Relaxed point defects in Y2GaTe (Cmcm)

Each is one defect in a periodic cell, named by the atoms that it adds and removes. Nearby atoms may have rearranged, and its site needn't be the most stable one. Unless it was free, the lattice is the bulk crystal's, which may come from another functional.

One Ga vacancy (Ga11Te12Y24, net moment 1.4 μB), relaxed in r2SCAN:
47
Lattice="8.7201 0 -4.1742 8.7201 0 8.3485 -10.9001 -11.6653 -20.8712" pbc="T T T"
Ga -0.026 -10.796 -21.922
Ga -4.361 -10.745 -21.817
Y -2.169 -10.238 -19.81
Ga 4.36 -10.746 -17.841
Ga -4.361 -10.833 -17.741
Ga 0.022 -10.795 -17.735
Y -6.551 -10.239 -15.674
Y -2.151 -10.243 -15.66
Y 2.248 -10.261 -15.642
Te 2.192 -7.165 -15.648
Ga -0.002 -10.79 -13.565
Y -4.36 -7.799 -13.583
Y 0.003 -7.802 -13.571
Y 4.364 -7.794 -13.547
Y -2.251 -10.263 -11.488
Y 2.15 -10.243 -11.47
Te -2.183 -7.166 -11.484
Te 2.167 -7.149 -11.469
Te 6.548 -7.147 -11.462
Y -0.019 -7.803 -9.39
Y 4.358 -7.791 -9.393
Y 8.745 -7.802 -9.388
Te -0.01 -4.53 -9.385
Te 4.346 -4.534 -9.4
Te 6.547 -7.153 -7.316
Te 2.177 -7.149 -7.317
Y -2.179 -3.884 -7.29
Y 2.178 -3.883 -7.309
Y 6.539 -3.886 -7.322
Y 4.401 -1.436 -5.273
Y 8.714 -1.434 -5.287
Te 0.016 -4.533 -5.212
Te 4.365 -4.536 -5.23
Te 8.72 -4.531 -5.236
Y 6.536 -3.958 -3.132
Y 2.21 -3.875 -3.129
Y 10.868 -3.87 -3.134
Te 4.358 -4.535 -1.026
Y 4.37 -1.437 -0.977
Y 8.683 -1.432 -0.988
Y 13.046 -1.449 -1.048
Ga 2.104 -0.883 1.049
Ga 10.903 -0.881 1.044
Ga 6.529 -0.884 1.083
Y 8.757 -1.446 3.134
Ga 6.553 -0.888 5.177
Ga 10.983 -0.885 5.211
